Relaxed point defects in CeSc2In9B12O36 (P312)

Each is one defect in a periodic cell, named by the atoms that it adds and removes. Nearby atoms may have rearranged, and its site needn't be the most stable one. Unless it was free, the lattice is the bulk crystal's, which may come from another functional.

One O vacancy (B48Ce4In36O143Sc8, net moment 4 μB), relaxed in r2SCAN:
239
Lattice="-9.6947 0 0 4.8473 -8.3959 0 0 0 31.4263" pbc="T T T"
Ce -4.84 -8.393 0.007
Ce 0.006 -8.392 0.007
Ce -7.266 -4.192 0.007
Ce -2.416 -4.192 0.008
O -1.873 -8.241 1.527
O 2.975 -8.241 1.527
O -3.786 -6.838 1.533
O 1.061 -6.838 1.533
O -1.614 -5.883 1.534
O 3.233 -5.882 1.534
O -4.296 -4.043 1.527
O 0.55 -4.044 1.528
O -6.209 -2.64 1.534
O -1.362 -2.639 1.534
O -4.037 -1.685 1.534
O 0.811 -1.686 1.535
B -2.424 -6.988 1.582
B 2.423 -6.987 1.582
B -4.847 -2.79 1.582
B 0 -2.79 1.583
Sc -4.848 -5.585 2.831
Sc 0 -5.586 2.833
Sc -7.27 -1.386 2.833
Sc -2.425 -1.385 2.833
B -4.849 -8.38 4.09
B -0.001 -8.38 4.092
O -5.52 -7.176 4.079
O -0.673 -7.176 4.081
O -3.135 -5.364 4.079
O 1.713 -5.364 4.08
B -7.272 -4.182 4.091
O -5.894 -4.205 4.078
B -2.425 -4.182 4.09
O -1.047 -4.205 4.078
O -7.942 -2.977 4.08
O -3.095 -2.977 4.08
O -5.556 -1.168 4.08
O -0.71 -1.167 4.079
O -8.318 -0.006 4.078
O -3.47 -0.005 4.08
In -2.431 -6.977 5.366
In 2.422 -6.975 5.368
In -4.851 -2.784 5.366
In -0.004 -2.782 5.363
O -4.169 -6.77 6.655
O 0.685 -6.77 6.658
O -6.233 -5.57 6.661
B -4.855 -5.575 6.66
O -1.382 -5.578 6.658
B -0.005 -5.578 6.659
O -4.162 -4.384 6.66
O 0.682 -4.384 6.659
O -6.586 -2.571 6.66
O -1.739 -2.571 6.655
O -8.654 -1.382 6.655
B -7.277 -1.38 6.656
O -3.807 -1.381 6.657
B -2.43 -1.379 6.656
O -6.59 -0.187 6.653
O -1.741 -0.187 6.656
In -4.853 -8.38 7.949
In -0.012 -8.377 7.947
In -7.286 -4.164 7.96
In -2.422 -4.172 7.951
O -3.114 -8.167 9.228
O 1.72 -8.16 9.234
B -2.429 -6.974 9.236
O -1.052 -6.978 9.24
B 2.412 -6.969 9.233
O 3.788 -6.975 9.227
O -3.114 -5.78 9.231
O 1.727 -5.776 9.245
O -5.546 -3.969 9.241
O -0.687 -3.964 9.244
B -4.861 -2.774 9.241
O -3.483 -2.774 9.238
O -5.548 -1.582 9.246
O -0.703 -1.579 9.244
B -0.002 -2.766 9.253
O 1.375 -2.757 9.259
In -4.852 -5.583 10.513
In -0.015 -5.584 10.535
In -2.455 -1.366 10.525
In -7.262 -1.336 10.566
O 3.458 -8.391 11.823
B 4.839 -8.388 11.801
O -4.169 -7.203 11.758
O 0.673 -7.17 11.836
O -6.572 -5.374 11.837
O -1.737 -5.352 11.826
B -7.267 -4.184 11.822
O -3.798 -4.174 11.802
B -2.419 -4.162 11.801
O 1.052 -4.19 11.82
O -6.581 -2.989 11.827
O -1.742 -2.964 11.814
O 0.676 -1.186 11.824
O -4.205 -1.147 11.82
O -1.428 -8.319 11.893
B -0.058 -8.343 11.859
In 2.421 -7.003 13.097
In -4.831 -2.777 13.084
In 0.013 -2.799 13.1
In -2.591 -6.803 13.266
B -4.741 -5.681 14.278
O -5.45 -6.837 14.376
O -0.673 -6.799 14.411
B 0.014 -5.611 14.372
O 1.399 -5.598 14.39
O -5.354 -4.473 14.378
O -0.684 -4.418 14.388
O -7.919 -2.624 14.383
O -3.091 -2.619 14.383
B -7.247 -1.413 14.37
O -5.869 -1.421 14.41
B -2.403 -1.421 14.368
O -1.027 -1.417 14.4
O -7.953 -0.234 14.419
O -3.095 -0.228 14.393
In -7.22 -4.224 15.697
In -2.423 -4.236 15.697
In 0.026 -0.059 15.732
In -4.832 -0.016 15.709
O -4.118 -6.814 16.994
O 0.704 -6.821 17.041
O -6.194 -5.626 17.009
B -4.817 -5.627 17.031
O -1.352 -5.606 17.044
O -4.126 -4.433 17.024
O 0.732 -4.434 17.03
O -6.555 -2.631 17.034
O -1.724 -2.632 17.028
O -3.78 -1.414 17.037
O -1.7 -0.243 17.045
B 0.029 -5.618 17.06
O -8.619 -1.429 17.056
B -7.24 -1.434 17.07
B -2.402 -1.432 17.061
O -6.547 -0.243 17.052
In -2.395 -7.021 18.32
In 2.444 -7.021 18.315
In -4.82 -2.819 18.321
In 0.018 -2.834 18.317
O -5.509 -7.224 19.596
O -0.665 -7.226 19.617
O -3.094 -5.414 19.605
O 1.757 -5.414 19.608
B -7.248 -4.221 19.607
O -5.87 -4.225 19.602
B -2.402 -4.223 19.61
O -1.025 -4.225 19.614
O -7.936 -3.029 19.611
O -3.088 -3.028 19.61
O -5.513 -1.216 19.616
O -0.666 -1.217 19.61
B -9.672 -0.025 19.606
O -8.295 -0.022 19.609
B -4.824 -0.023 19.615
O -3.447 -0.024 19.613
In -4.828 -5.619 20.902
In 0.023 -5.619 20.908
In -7.252 -1.42 20.905
In -2.401 -1.42 20.906
O -1.716 -8.207 22.194
O 3.136 -8.205 22.19
O -3.782 -7.016 22.191
B -2.404 -7.014 22.193
O 1.068 -7.017 22.195
B 2.444 -7.014 22.193
O -1.717 -5.821 22.193
O 3.13 -5.82 22.19
O -4.138 -4.009 22.189
O 0.71 -4.009 22.193
O -6.204 -2.819 22.192
B -4.827 -2.817 22.193
O -1.357 -2.818 22.194
B 0.02 -2.817 22.195
O -4.139 -1.624 22.194
O 0.707 -1.623 22.194
In -7.253 -4.213 23.488
In -2.407 -4.214 23.487
In -9.676 -0.015 23.488
In -4.83 -0.016 23.488
O -5.523 -6.802 24.774
O -0.675 -6.802 24.775
B -4.832 -5.611 24.775
O -3.455 -5.614 24.774
B 0.015 -5.61 24.776
O 1.393 -5.613 24.775
O -5.517 -4.416 24.775
O -0.671 -4.416 24.776
O -7.947 -2.604 24.775
O -3.099 -2.604 24.775
B -7.256 -1.413 24.777
O -5.879 -1.416 24.775
B -2.408 -1.413 24.776
O -1.031 -1.415 24.775
O -7.941 -0.218 24.777
O -3.094 -0.218 24.775
In -2.409 -7.006 26.073
In 2.438 -7.007 26.073
In -4.833 -2.809 26.073
In 0.014 -2.809 26.073
B -7.258 -4.205 27.343
B -2.41 -4.205 27.344
B -9.682 -0.007 27.343
B -4.834 -0.007 27.343
O -4.166 -7.197 27.353
O 0.682 -7.197 27.354
O -6.548 -5.387 27.352
O -1.701 -5.387 27.353
O -3.789 -4.23 27.353
O 1.058 -4.229 27.353
O -6.589 -2.999 27.354
O -1.742 -2.999 27.354
O -8.973 -1.189 27.353
O -4.125 -1.189 27.352
O -6.213 -0.031 27.353
O -1.366 -0.031 27.353
Sc -4.836 -5.602 28.607
Sc 0.012 -5.602 28.606
Sc -7.26 -1.404 28.606
Sc -2.413 -1.404 28.606
O -2.969 -8.252 29.899
O 1.878 -8.253 29.899
B -2.416 -6.999 29.852
B 2.432 -7 29.852
O -1.054 -6.852 29.899
O 3.794 -6.854 29.899
O -3.224 -5.893 29.905
O 1.624 -5.894 29.905
O -5.394 -4.056 29.899
O -0.544 -4.056 29.9
B -4.84 -2.803 29.852
B 0.008 -2.802 29.852
O -3.478 -2.655 29.899
O 1.369 -2.653 29.899
O -5.648 -1.697 29.905
O -0.802 -1.697 29.906
